Relaxed point defects in As8S9 (P2/c)

Each is one defect in a periodic cell, named by the atoms that it adds and removes. Nearby atoms may have rearranged, and its site needn't be the most stable one. Unless it was free, the lattice is the bulk crystal's, which may come from another functional.

One interstitial B atom (As32BS36, charge +3), loosely relaxed in r2SCAN+rVV10:
69
Lattice="7.829 0 8.9054 1.9837 9.7436 -8.9626 -1.9837 9.7436 8.9626" pbc="T T T"
S 2.649 6.719 -3.17
As 4.266 10.179 -2.772
S 0.898 4.284 -2.165
As 2 15.066 -1.658
As 6.519 10.038 -1.546
S 3.014 11.584 -1.544
As 2.285 5.875 -1.147
As 4.033 13.447 -0.755
As 0.453 16.81 -0.389
As 0.545 7.582 -0.311
S 3.896 8.22 -0.064
S 5.821 11.369 0.24
As 5.343 6.552 0.513
S 1.588 3.199 1.079
S 1.477 13.072 1.171
S 8.807 10.727 1.446
B 7.18 11.548 1.412
S 6.748 7.88 1.647
As 3.392 9.487 1.78
S 4.281 5.356 2.114
S -0.465 10.622 2.182
S 4.441 15.254 2.355
S 7.006 12.738 2.783
S 2.066 8.096 2.922
As 0.74 3.996 2.996
As 5.605 9.206 3.049
S 2.116 17.94 3.033
As 1.003 13.86 3.219
As 8.96 11.804 3.508
As 3.34 6.464 3.823
As -0.524 11.906 4.02
As 3.493 16.446 4.031
S 2.864 1.689 4.405
S 2.789 11.246 4.354
S 4.928 7.832 4.702
S 5.052 17.954 4.697
As 8.499 7.521 5.026
As 4.345 12.754 4.989
As 4.405 3.175 5.063
S 0.632 6.538 5.543
As 6.892 15.354 5.624
As 7.039 5.526 5.81
S 5.724 11.269 5.987
As 2.275 9.943 6.133
S 5.747 1.729 6.187
S 8.368 13.736 6.2
S 3.496 4.499 6.688
S 3.433 13.964 6.661
S 8.21 8.894 6.811
S -1.424 8.7 7.046
As 4.532 9.927 7.332
S 1.135 11.348 7.457
S 6.383 15.907 7.742
S 6.475 6.458 7.861
As 2.556 12.819 8.401
As 7.744 2.851 8.548
S 1.806 8.139 8.917
S 4.069 11.297 9.074
As 6.016 4.644 9.39
As 7.366 12.127 9.425
As 3.359 6.686 9.623
As 5.765 13.894 10.465
S 4.766 8.149 10.582
As 1.348 9.522 10.646
S 7.19 5.567 11.065
S 7.261 15.294 11.398
As 3.589 9.539 11.883
S 5.329 12.86 12.413
As 6.514 7.578 14.006

One interstitial B atom (As32BS36, charge +1), loosely relaxed in r2SCAN+rVV10:
69
Lattice="7.829 0 8.9054 1.9837 9.7436 -8.9626 -1.9837 9.7436 8.9626" pbc="T T T"
As 1.321 12.456 -4.743
S 2.389 6.005 -3.514
As 4.369 9.897 -2.959
S 0.736 8.791 -2.875
S 2.995 11.198 -1.751
As 6.507 10.07 -1.589
As 1.839 5.575 -1.358
S 0.631 14.218 -1.286
As 2.244 15.92 -0.985
As 0.558 7.783 -0.873
As 4.204 12.804 -0.743
As 0.617 17.924 -0.657
S 3.946 8.105 -0.217
S 5.806 11.437 0.072
As 5.534 6.709 0.586
B 0.11 13.96 0.563
S 1.284 12.483 1.113
S 1.452 2.716 1.202
As 3.272 9.441 1.477
S 6.761 8.295 1.617
S 0.373 15.327 1.83
S -0.123 5.535 1.852
S 4.4 15.214 2.054
S 4.52 5.516 2.204
S 8.981 10.726 2.75
S 2.151 17.983 2.722
S 2.058 8.083 2.787
As 5.416 9.608 2.833
As 1.16 4.073 2.97
As 1.187 13.669 3.163
S 7.364 13.561 3.372
As 3.353 16.357 3.705
As 3.454 6.662 3.841
As -0.866 12.468 4.089
S 2.885 1.527 4.27
S 2.931 11.353 4.252
As 8.389 7.064 4.611
S 4.929 8.214 4.555
S 4.947 17.709 4.586
As 4.349 3.093 4.972
As 4.378 12.908 5.074
S 0.504 6.271 5.749
As 6.624 5.664 5.897
As 2.279 9.981 5.921
S 5.735 1.689 6.058
S 5.708 11.457 6.165
As 6.765 15.354 6.494
S 3.233 4.24 6.584
S 3.219 14.009 6.675
S 7.946 4.244 7.031
S 0.918 11.309 7.128
As 4.398 10.015 7.334
S 6.319 7.022 7.657
S 6.491 16.808 8.139
As 2.156 12.811 8.278
S 2.129 8.243 8.755
S 3.645 11.275 9.036
As 3.582 6.637 9.471
As 5.981 13.228 9.536
As 7.208 1.987 9.714
As 7.245 11.051 9.759
As 5.97 4.228 10.2
As 1.544 9.587 10.527
S 4.914 8.065 10.605
S 5.418 13.433 11.723
As 3.66 9.382 11.924
S 7.119 10.491 11.871
As 6.328 7.007 13.912
S 6.368 8.913 15.1

One interstitial B atom (As32BS36, charge -1), loosely relaxed in r2SCAN+rVV10:
69
Lattice="7.829 0 8.9054 1.9837 9.7436 -8.9626 -1.9837 9.7436 8.9626" pbc="T T T"
S 1.85 10.571 -7.065
As 1.514 11.702 -5.146
S 2.487 6.999 -3.394
As 4.441 9.905 -2.891
S 0.835 4.252 -2.711
S 0.819 14.033 -2.555
S 2.942 11.258 -1.759
As 2.169 5.695 -1.605
As 2.198 15.482 -1.554
As 6.495 10.123 -1.445
As 4.095 12.831 -0.692
As 0.379 7.109 -0.376
S 3.83 8.147 -0.156
As 0.507 16.884 -0.183
S 5.691 11.508 0.197
As 5.363 6.654 0.548
S 1.59 3.562 1.23
S 1.362 13.464 1.314
S 4.809 15.441 1.39
S 6.703 8.14 1.586
As 3.264 9.512 1.556
S -0.284 10.647 1.852
S 4.382 5.514 2.259
B 4.785 16.624 2.677
S 1.997 8.163 2.832
As 5.448 9.484 2.868
S 2.264 17.901 2.95
S 7.343 12.502 3.149
As 0.879 4.115 3.293
As 0.66 13.853 3.428
As -0.647 11.643 3.831
As 3.323 6.666 3.883
S 2.87 11.54 4.172
As 3.453 16.373 4.19
S 3.023 1.51 4.341
S 4.859 8.16 4.616
As 4.433 13.012 4.897
As 4.399 3.118 5.102
As 8.271 7.794 5.09
As 6.976 5.602 5.57
S 0.4 7.047 5.595
S 4.568 17.484 5.756
As 2.25 10.233 5.924
S 5.775 11.486 5.899
As 6.842 15.396 5.891
S 5.769 1.765 6.273
S 3.198 4.252 6.636
S 3.525 14.125 6.642
S 8.029 8.811 7.078
As 4.484 10.129 7.124
S 1.083 11.617 7.247
S 6.43 6.007 7.712
S 6.499 15.783 8.083
As 2.533 12.97 8.305
As 3.572 7.053 8.614
S 1.787 8.43 8.646
S 3.993 11.383 8.935
As 7.676 2.456 9.263
As 7.455 12.366 9.31
S 4.982 8.276 9.849
As 5.813 3.97 10.275
As 5.555 13.725 10.448
As 1.657 9.517 10.662
S 7.057 5.438 11.457
S 6.792 15.176 11.643
As 3.782 8.67 11.704
S 5.134 12.372 12.199
As 6.125 7.81 14.246
S 6.063 8.841 16.239

One interstitial B atom (As32BS36, atomic moments summing to 0.5 μB), relaxed in r2SCAN+rVV10:
69
Lattice="7.829 0 8.9054 1.9837 9.7436 -8.9626 -1.9837 9.7436 8.9626" pbc="T T T"
As 1.271 12.338 -4.934
S 2.538 6.421 -3.32
As 4.092 9.999 -3
As 6.31 9.85 -1.765
S 2.961 11.405 -1.668
As 2.005 5.637 -1.293
As 1.834 15.433 -1.193
As 4.403 12.784 -0.611
As 0.368 17.502 -0.604
As 0.685 7.717 -0.465
S 3.945 8.143 -0.125
S 5.833 11.135 0.012
As 5.429 6.599 0.592
S 1.412 2.972 1.076
S 1.593 12.599 1.223
S 6.836 8.044 1.594
As 3.509 9.594 1.577
S -0.303 15.19 1.906
S 0.186 5.916 2.196
S 4.39 15.237 2.176
S 4.358 5.516 2.26
S 9.049 10.691 2.436
S 1.972 17.821 2.838
S 2.197 8.354 2.904
As 5.681 9.473 2.879
As 1.153 4.01 3.04
As 1.041 13.798 3.041
S 7.331 13.467 3.21
As 3.43 6.76 3.907
As 3.377 16.371 3.852
As -0.747 12.182 4.034
S 2.748 1.598 4.269
S 2.899 11.39 4.327
S 5.069 8.148 4.611
S 4.862 17.915 4.555
As 8.446 7.278 4.827
As 4.344 3.046 4.996
As 4.401 12.909 5.044
As 6.864 5.531 5.644
S 0.488 6.297 5.702
As 6.714 15.462 5.875
S 5.646 1.509 5.994
As 2.343 10.031 6.046
S 5.775 11.424 6.05
S 8.184 8.798 6.518
S -1.38 8.931 6.456
S 3.415 4.217 6.693
S 3.402 14.055 6.725
S 8.215 4.259 6.875
S 8.07 14.037 6.963
As 4.553 10.027 7.317
S 1.094 11.39 7.319
S 6.223 16.644 7.715
As 2.431 12.86 8.378
S 6.49 6.653 8.5
S 1.816 8.173 8.779
S 3.963 11.343 9.057
As 7.25 2.057 9.464
As 3.372 6.709 9.501
As 7.482 11.7 9.494
B 6.817 5.512 9.848
As 5.569 3.92 9.92
As 5.985 13.764 9.992
As 1.174 9.481 10.511
S 4.651 8.233 10.565
S 7.2 10.553 11.405
As 3.365 9.571 11.805
S 5.274 13.162 12.035
As 6.486 7.323 13.801

One interstitial B atom (As32BS36, charge +2, atomic moments summing to 0.5 μB), loosely relaxed in r2SCAN+rVV10:
69
Lattice="7.829 0 8.9054 1.9837 9.7436 -8.9626 -1.9837 9.7436 8.9626" pbc="T T T"
As 1.22 11.836 -5.281
S 2.63 6.702 -3.192
As 4.336 10.154 -2.725
S 0.884 4.224 -2.175
As 6.622 10.001 -1.536
S 3.124 11.607 -1.527
As 1.939 15.29 -1.541
As 2.275 5.797 -1.194
As 4.262 13.378 -0.729
As 0.26 17.045 -0.525
As 0.536 7.486 -0.298
S 3.925 8.201 -0.064
S 5.926 11.194 0.366
As 5.346 6.517 0.528
S 1.617 3.266 1.166
S 1.549 13.049 1.185
S 8.977 10.734 1.548
B 7.27 11.421 1.512
S 6.762 7.819 1.682
As 3.425 9.49 1.755
S 4.271 5.346 2.134
S -0.442 10.602 2.141
S -0.516 15.284 2.436
S 4.42 15.258 2.354
S 7.065 12.663 2.85
S 2.059 8.132 2.895
S 2.073 17.919 3.01
As 0.767 4.063 3.093
As 5.615 9.169 3.056
As 1.017 13.837 3.212
As 3.283 6.475 3.817
As -0.533 11.888 3.976
As 3.478 16.461 4.022
S 2.796 11.235 4.349
S 2.933 1.656 4.429
S 4.894 7.81 4.713
S 5.013 18.002 4.652
As 8.465 7.479 5.041
As 4.342 12.752 4.988
As 4.433 3.205 5.057
As 6.846 15.412 5.538
S 0.535 6.673 5.572
As 7.03 5.462 5.829
S 5.724 11.267 5.989
As 2.277 9.928 6.124
S 5.776 1.795 6.272
S 8.353 13.896 6.268
S 3.408 4.558 6.537
S 3.409 13.951 6.656
S 8.181 8.826 6.848
As 4.532 9.919 7.328
S 1.126 11.329 7.449
S 6.232 16.074 7.589
S 6.465 6.358 7.895
As 2.542 12.801 8.397
As 7.768 2.751 8.705
S 1.756 8.13 8.887
S 4.07 11.296 9.064
As 7.46 12.115 9.39
As 6.001 4.541 9.476
As 3.313 6.677 9.6
As 5.83 13.889 10.391
S 4.712 8.159 10.539
As 1.281 9.506 10.614
S 7.138 5.546 11.126
As 3.528 9.568 11.829
S 5.341 12.855 12.329
As 6.431 7.651 13.88
S 6.234 8.875 15.748

One interstitial Al atom (AlAs32S36, charge +3), relaxed in r2SCAN+rVV10:
69
Lattice="7.829 0 8.9054 1.9837 9.7436 -8.9626 -1.9837 9.7436 8.9626" pbc="T T T"
S 1.523 10.601 -6.832
As 1.438 11.946 -5.03
S 2.515 6.904 -3.061
As 4.375 9.975 -3.009
S 0.726 4.193 -2.536
S 0.794 14.162 -2.222
As 6.569 10.101 -1.705
S 3.016 11.213 -1.718
As 1.999 5.522 -1.256
As 2.119 15.663 -1.202
As 4.228 12.775 -0.673
As 0.276 7.269 -0.402
As 0.341 17.425 -0.447
S 3.801 8.176 -0.161
S 5.911 11.425 0.012
As 5.38 6.725 0.499
S 1.589 3.221 1.095
S 6.765 8.233 1.436
S 1.431 13.419 1.4
As 3.315 9.555 1.56
S -0.299 10.608 2.022
S 4.574 15.034 2.124
S 4.516 5.531 2.221
S -0.389 5.54 2.339
Al 3.688 17.019 2.58
As 5.581 9.623 2.717
S 2.166 8.196 2.939
S 1.498 17.107 2.944
As 1.084 4.058 3.132
S 7.346 12.947 3.289
As 0.324 13.87 3.277
As 3.552 6.689 3.896
S 2.835 1.607 4.227
S 2.872 11.682 4.225
S 4.822 17.94 4.269
As 1.881 15.534 4.445
S 5.141 8.235 4.507
As 4.231 3.218 4.974
As 8.259 7.649 4.953
As 4.555 12.91 5.082
As 6.922 5.562 5.623
As 7.078 15.499 5.736
As 2.1 10.21 5.751
S 0.779 6.886 5.855
S 5.701 1.815 5.967
S 5.755 11.22 6.029
S 3.151 4.293 6.637
S 8.184 8.828 6.825
As 4.362 9.692 6.868
S 3.697 13.995 6.891
S 1.129 11.448 7.354
S 6.305 6.255 7.648
S 6.372 16.346 7.69
As 2.573 12.797 8.405
S 4.119 11.072 8.855
As 7.47 2.31 9.343
As 7.611 12.247 9.344
As 3.734 6.421 9.525
S 2.008 8.308 9.486
As 5.576 13.705 10.156
As 5.906 4.176 10.316
S 5.236 7.757 10.536
As 2.652 10.239 10.47
S 6.659 15.273 11.329
As 4.389 9.24 12.011
S 4.943 12.528 11.971
As 6.858 11.658 12.757
As 6.677 7.706 13.97
S 6.313 9.1 15.686

One interstitial Al atom (AlAs32S36, charge +1), loosely relaxed in r2SCAN+rVV10:
69
Lattice="7.829 0 8.9054 1.9837 9.7436 -8.9626 -1.9837 9.7436 8.9626" pbc="T T T"
As 1.394 12.259 -4.799
S 2.41 6.149 -3.315
As 4.451 9.912 -2.951
S 0.726 8.903 -2.71
S 0.508 14.029 -1.813
S 3.084 11.157 -1.68
As 6.626 10.062 -1.638
As 1.855 5.697 -1.175
As 2.136 15.663 -1.168
As 0.537 7.897 -0.712
As 4.283 12.714 -0.6
As 0.515 17.565 -0.575
S 3.99 8.057 -0.253
S 5.944 11.351 0.093
As 5.479 6.556 0.527
S 0.941 12.26 0.958
S 1.56 2.824 1.198
As 3.371 9.417 1.448
S 6.819 8.066 1.532
S 0.448 15.498 1.792
S -0.166 5.502 1.983
S 4.475 5.411 2.188
S 4.484 15.278 2.165
S 9.124 10.647 2.564
S 2.116 8.065 2.734
As 5.556 9.463 2.749
As 1.401 13.652 2.718
S 2.176 18.09 2.806
As 1.182 4.043 3.041
S 7.397 13.348 3.361
S -0.769 10.802 3.478
As 3.469 6.619 3.814
As 3.415 16.477 3.769
S 2.833 11.299 4.114
S 2.938 1.594 4.314
As -0.388 12.888 4.346
S 4.996 8.131 4.49
S 5.018 17.858 4.571
As 8.413 7.174 4.765
As 4.364 12.775 4.886
As 4.36 3.179 5.066
S 0.533 6.376 5.643
As 2.151 9.937 5.779
S 5.685 11.275 5.914
As 6.635 5.771 6.019
As 6.811 15.315 5.951
S 5.805 1.759 6.053
S 3.296 13.943 6.514
S 3.236 4.239 6.745
As 4.339 9.847 7.056
S 0.918 11.269 7.108
S 7.966 4.367 7.167
S 6.319 7.112 7.79
S 6.409 16.37 7.958
As 2.257 12.76 8.139
S 2.024 8.155 8.759
S 3.763 11.181 8.765
Al 7.237 14.284 9.168
As 3.567 6.651 9.49
As 7.355 2.051 9.605
As 5.986 4.182 10.214
As 6.784 11.17 10.228
As 5.282 13.194 10.267
S 4.884 8.157 10.549
As 1.512 9.595 10.472
As 3.649 9.503 11.839
S 5.659 13.909 12.403
As 6.427 7.251 13.8
S 6.256 8.884 15.341

One interstitial Al atom (AlAs32S36, charge -1), relaxed in r2SCAN+rVV10:
69
Lattice="7.829 0 8.9054 1.9837 9.7436 -8.9626 -1.9837 9.7436 8.9626" pbc="T T T"
S 1.615 10.659 -6.116
As 1.283 12.451 -4.8
S 2.437 6.091 -3.334
As 4.3 9.734 -2.883
S 0.66 8.776 -2.68
S 2.78 10.991 -1.747
As 6.322 10.041 -1.395
As 1.899 5.613 -1.211
As 1.766 15.563 -1.113
As 3.821 12.723 -0.767
As 0.541 7.758 -0.676
As 0.314 17.641 -0.587
S 3.938 8.041 -0.006
S 5.535 11.503 0.119
As 5.523 6.628 0.773
As 0.085 1.864 0.867
S 1.549 12.443 1.241
S 1.91 2.993 1.523
S 6.777 8.234 1.744
As 3.28 9.41 1.67
S -0.209 5.488 1.761
S -0.092 15.221 1.836
S 4.555 5.497 2.472
S 7.363 13.237 2.949
S 2.063 8.065 3.005
As 5.463 9.567 2.98
As 1.249 13.829 2.986
S 2.064 17.698 3.005
As 1.098 4.314 3.137
As 3.784 16.386 3.64
As 3.477 6.678 4.082
As -0.534 12.417 4.227
S 2.782 1.424 4.399
S 2.849 11.336 4.457
S 4.966 8.24 4.743
S 4.907 18.052 4.682
As 8.376 7.052 4.799
As 4.388 2.88 4.98
As 4.414 12.851 5.052
S 0.378 6.417 5.752
As 6.631 15.563 5.919
As 6.611 5.636 6.087
S 5.739 11.406 6.165
S 5.659 1.626 6.289
S 2.726 4.045 6.302
As 2.26 10.065 6.256
S 3.434 14.125 6.649
S 8.045 4.236 7.129
S 7.982 14.159 7.054
As 3.373 5.928 7.355
S 1.073 11.55 7.446
As 4.477 10.1 7.512
S 6.147 16.78 7.741
S 6.314 6.953 7.874
As 2.465 13.054 8.386
S 1.701 8.22 8.947
S 3.917 11.511 9.178
S 3.482 5.102 9.455
As 7.328 11.671 9.705
As 6.268 3.866 9.844
As 6.035 13.874 10.169
Al 2.955 7.031 10.397
S 4.685 8.403 10.734
As 1.077 9.529 10.67
S 7.132 10.691 11.712
As 3.368 9.753 11.92
S 5.478 13.456 12.313
As 6.381 7.409 13.82
S 6.394 9.045 15.371

One interstitial Al atom (AlAs32S36, atomic moments summing to 0.5 μB), loosely relaxed in r2SCAN+rVV10:
69
Lattice="7.829 0 8.9054 1.9837 9.7436 -8.9626 -1.9837 9.7436 8.9626" pbc="T T T"
S 1.582 10.581 -6.932
As 1.322 11.81 -4.993
S 2.444 6.569 -3.298
As 4.341 9.963 -2.802
S 0.621 14.005 -2.52
S 0.552 4.215 -2.063
As 6.658 10.03 -1.713
S 3.033 11.337 -1.602
As 1.969 15.466 -1.427
As 2.058 5.692 -1.281
As 4.02 13.204 -0.853
As 0.222 17.24 -0.57
As 0.454 7.526 -0.361
S 3.974 8.301 -0.068
S 6.293 11.473 -0.001
As 5.448 6.638 0.371
S 7.046 8.05 1.218
S 1.564 12.911 1.181
S 1.609 3.346 1.388
As 3.746 9.544 1.823
Al 7.066 10.536 1.857
S 4.418 15.214 2.18
S -0.476 15.282 2.207
S 4.793 5.702 2.284
S 2.224 8.247 2.883
S 2.045 17.823 2.888
S 7.198 12.651 3.043
As 5.89 8.785 3.064
As 0.99 13.861 3.133
As 0.848 4.059 3.395
As 3.268 6.517 3.905
As 3.456 16.371 3.879
As -0.646 12.016 3.975
S 2.749 1.502 4.318
S 2.795 11.333 4.354
S 4.98 17.896 4.565
As 4.252 3.101 4.877
As 8.272 7.438 5.042
As 4.324 12.855 4.992
S 4.415 7.544 5.436
As 6.961 15.451 5.499
S 0.628 6.785 5.663
S 5.741 1.704 5.872
As 6.697 5.59 5.996
S 5.698 11.352 5.971
As 2.246 10.021 6.113
S 3.234 4.357 6.443
S 3.409 14.051 6.662
S 8.206 8.884 6.758
As 4.492 10.001 7.31
S 1.068 11.461 7.413
S 6.261 16.197 7.488
S 6.36 6.493 8.036
As 2.477 12.911 8.393
S 1.776 8.173 8.803
S 3.996 11.384 9.062
As 7.657 2.538 9.228
As 3.324 6.661 9.435
As 7.471 11.989 9.396
As 5.872 4.188 10.14
As 5.857 13.864 10.215
S 4.696 8.127 10.461
As 1.265 9.481 10.569
S 7.321 10.593 11.146
S 7.153 5.483 11.44
As 3.511 9.497 11.779
S 5.281 12.982 12.197
As 6.542 7.686 13.834
S 6.235 8.995 15.627

One interstitial Al atom (AlAs32S36, charge +2, atomic moments summing to 0.6 μB), loosely relaxed in r2SCAN+rVV10:
69
Lattice="7.829 0 8.9054 1.9837 9.7436 -8.9626 -1.9837 9.7436 8.9626" pbc="T T T"
As 1.217 11.939 -5.082
S 2.549 6.656 -3.241
As 4.241 10.056 -2.899
S 0.618 13.893 -2.586
S 0.709 4.217 -2.114
As 6.558 9.988 -1.816
S 3.083 11.445 -1.551
As 2.083 15.22 -1.504
As 2.125 5.758 -1.246
As 4.318 13.113 -0.715
As 0.414 7.519 -0.38
As 0.422 16.954 -0.428
S 6.167 11.568 -0.168
S 3.912 8.346 -0.078
As 5.404 6.728 0.423
S 1.513 13.056 1.156
S 1.567 3.278 1.287
S 6.827 8.148 1.517
As 3.41 9.579 1.774
S 9.205 10.66 1.869
Al 6.905 10.845 1.851
S 4.548 5.554 2.135
S -0.433 10.609 2.172
S 4.408 15.197 2.26
S 2.084 8.176 2.91
S 7.139 12.882 2.975
S 2.076 17.843 2.961
As 5.566 9.198 3.089
As 0.952 13.883 3.169
As 0.853 4.09 3.264
As 3.324 6.504 3.819
As -0.596 11.946 3.97
As 3.456 16.36 3.959
S 2.758 1.605 4.287
S 2.775 11.318 4.372
S 5.016 17.876 4.619
As 4.339 3.112 4.878
As 8.387 7.468 5.015
S 4.737 7.693 5.028
As 4.331 12.807 5.039
S 0.646 6.661 5.636
As 6.939 15.419 5.592
S 5.756 1.62 5.836
As 6.903 5.518 5.895
S 5.706 11.292 5.999
As 2.241 9.993 6.131
S 3.433 4.357 6.56
S 3.413 13.997 6.714
S 8.19 8.883 6.755
S -1.479 8.824 6.97
As 4.493 9.938 7.333
S 1.085 11.396 7.451
S 6.368 16.041 7.666
S 6.375 6.424 7.901
As 2.498 12.841 8.435
S 1.782 8.115 8.849
As 7.596 2.584 9.094
S 4.021 11.306 9.076
As 7.452 12.06 9.37
As 3.322 6.62 9.509
As 5.912 4.373 9.995
As 5.779 13.834 10.292
S 4.731 8.072 10.497
As 1.298 9.458 10.598
S 7.225 15.271 11.248
S 7.226 5.586 11.318
As 3.555 9.457 11.8
S 5.278 12.851 12.245
As 6.542 7.653 13.971

One interstitial F atom (As32FS36, charge -1), loosely relaxed in r2SCAN+rVV10:
69
Lattice="7.829 0 8.9054 1.9837 9.7436 -8.9626 -1.9837 9.7436 8.9626" pbc="T T T"
S 1.62 10.558 -6.855
As 1.387 11.863 -5.036
S 2.562 6.759 -3.318
As 4.244 10.115 -2.757
S 0.588 4.282 -2.443
S 0.703 13.919 -2.438
As 6.586 9.981 -1.745
As 2.014 5.693 -1.424
As 2.095 15.339 -1.385
S 3.174 11.417 -1.27
As 0.32 7.447 -0.491
As 0.355 17.055 -0.459
S 3.784 8.097 -0.16
As 4.625 12.724 -0.082
S 6.256 11.167 0.122
As 5.293 6.566 0.494
S 1.389 13.137 1.13
S 1.55 3.326 1.2
S 6.682 7.997 1.523
As 3.203 9.425 1.591
F 4.188 12.087 1.721
S 4.411 5.377 2.209
S 4.392 15.248 2.184
As 5.475 9.437 2.767
S 2.046 7.982 2.885
S 2.09 17.918 2.932
As 0.918 4.101 3.21
S 7.257 12.723 3.195
As 0.82 13.839 3.18
As 3.452 6.534 3.898
As -0.724 11.858 3.862
As 3.47 16.409 3.879
S 2.713 11.273 4.22
S 2.774 1.656 4.432
S 4.942 8.113 4.545
S 5.036 17.878 4.57
As 4.271 12.795 4.824
As 8.452 7.675 4.935
As 4.347 3.209 5.069
As 6.894 5.715 5.627
As 6.986 15.32 5.636
S 0.654 6.683 5.697
S 5.774 1.611 5.903
S 5.65 11.342 5.878
As 2.172 10.016 6.007
S 3.349 14.007 6.506
S 3.545 4.231 6.801
S 8.259 8.968 6.764
As 4.43 10.001 7.205
S 1.024 11.435 7.317
S 6.287 6.471 7.654
S 6.338 16.058 7.653
As 2.445 12.9 8.259
S 1.784 8.22 8.839
S 3.956 11.366 8.947
As 7.529 2.312 9.339
As 7.359 12.165 9.28
As 3.319 6.673 9.44
As 5.799 4.034 10.25
As 5.684 13.877 10.278
S 4.731 8.112 10.437
As 1.328 9.554 10.612
S 7.309 10.614 10.909
S 7.191 5.487 11.257
S 7.103 15.278 11.318
As 3.592 9.48 11.805
S 5.158 12.774 12.15
As 6.538 7.572 13.928
S 6.281 8.837 15.765

One interstitial F atom (As32FS36, charge +1), loosely relaxed in r2SCAN+rVV10:
69
Lattice="7.829 0 8.9054 1.9837 9.7436 -8.9626 -1.9837 9.7436 8.9626" pbc="T T T"
As 1.355 12.232 -4.851
S 2.442 6.057 -3.438
As 4.325 9.913 -2.893
S 0.74 8.769 -2.661
As 6.552 9.992 -1.657
S 3.073 11.275 -1.62
As 1.861 5.486 -1.332
As 1.908 15.415 -1.202
As 0.533 7.639 -0.723
As 0.429 17.49 -0.666
As 4.411 12.789 -0.623
S 3.922 8.024 -0.172
S 5.975 11.319 0.078
As 5.475 6.584 0.612
S 1.593 2.886 1.196
S 1.711 12.536 1.256
As 3.322 9.381 1.53
S 6.787 8.13 1.577
S -0.261 5.479 1.908
S -0.133 15.29 1.879
S 4.506 15.227 2.201
S 4.51 5.445 2.302
S 9.217 10.604 2.512
As 5.522 9.512 2.818
S -0.62 10.586 2.826
S 2.106 8.048 2.872
S 2.093 17.811 2.884
As 1.105 4.092 3.028
As 1.184 13.835 3.038
S 7.343 13.222 3.229
As 3.524 16.385 3.882
As 3.5 6.642 3.95
As -0.64 12.38 4.202
S 2.819 1.524 4.323
S 2.855 11.352 4.33
S 5.005 8.2 4.587
S 5.028 17.91 4.568
As 8.45 7.157 4.713
As 4.325 3.063 4.982
As 4.385 12.878 4.997
S 0.495 6.228 5.667
As 6.659 5.668 5.853
As 6.743 15.322 5.926
S 5.751 1.639 5.988
S 5.772 11.425 6.007
As 2.342 10.01 6.084
S -1.39 8.85 6.357
S 3.352 4.229 6.665
S 3.378 14.052 6.662
S 7.987 4.181 6.911
S 8.135 13.971 7.061
As 4.565 10.066 7.332
S 1.092 11.379 7.348
S 6.316 6.887 7.697
S 6.274 16.572 7.741
As 2.426 12.901 8.352
F 7.576 10.638 8.618
S 1.91 8.142 8.79
S 3.997 11.42 9.056
As 3.477 6.664 9.485
As 7.445 2.002 9.552
As 7.477 11.822 9.912
As 5.966 4.071 10.111
As 5.938 14.075 10.191
S 4.798 8.176 10.509
As 1.303 9.451 10.531
As 3.523 9.516 11.777
S 5.343 13.392 12.232
As 6.459 7.181 13.756

One interstitial F atom (As32FS36, atomic moments summing to 0.6 μB), loosely relaxed in r2SCAN+rVV10:
69
Lattice="7.829 0 8.9054 1.9837 9.7436 -8.9626 -1.9837 9.7436 8.9626" pbc="T T T"
As 1.351 12.204 -4.828
S 2.444 5.992 -3.43
As 4.335 9.916 -2.887
S 0.769 8.711 -2.628
As 6.543 10.021 -1.621
S 3.061 11.263 -1.627
As 1.888 5.456 -1.319
As 1.873 15.429 -1.208
As 0.59 7.596 -0.672
As 0.399 17.506 -0.667
As 4.353 12.807 -0.619
S 3.898 8.07 -0.163
F 0.052 10.282 -0.215
S 5.937 11.357 0.097
As 5.456 6.595 0.585
S 1.565 12.567 1.127
S 1.607 2.845 1.231
As 3.308 9.421 1.548
S 6.784 8.127 1.57
S -0.226 5.452 1.929
S -0.155 15.409 1.938
S 4.535 15.225 2.219
S 4.467 5.464 2.276
S 9.211 10.577 2.534
As 5.521 9.496 2.82
S 2.093 8.086 2.886
As 1.163 13.851 2.91
S 2.118 17.833 2.867
As 1.117 4.055 3.062
S 7.358 13.209 3.227
As 3.48 6.649 3.934
As 3.522 16.39 3.879
As -0.618 12.399 4.11
S 2.841 1.527 4.33
S 2.871 11.343 4.317
S 5.006 8.177 4.587
S 5.023 17.924 4.572
As 8.439 7.095 4.755
As 4.332 3.081 5.002
As 4.403 12.851 5.006
S 0.508 6.273 5.677
As 6.656 5.629 5.94
As 6.749 15.387 5.855
S 5.75 1.657 6.023
S 5.774 11.389 6.042
As 2.324 10.006 6.061
S -1.376 8.891 6.366
S 3.314 4.236 6.668
S 3.404 14.027 6.668
S 7.991 4.15 6.99
S 8.114 14.009 6.984
As 4.534 10.033 7.34
S 1.079 11.381 7.322
S 6.259 16.603 7.685
S 6.35 6.876 7.781
As 2.413 12.886 8.349
S 1.941 8.125 8.794
S 3.955 11.387 9.057
As 3.514 6.662 9.512
As 7.459 1.972 9.574
As 7.33 11.758 9.597
As 5.998 4.056 10.111
As 5.892 14.195 10.276
S 4.819 8.192 10.528
As 1.34 9.46 10.516
S 7.129 10.684 11.585
As 3.541 9.534 11.792
S 5.366 13.522 12.343
As 6.499 7.25 13.74
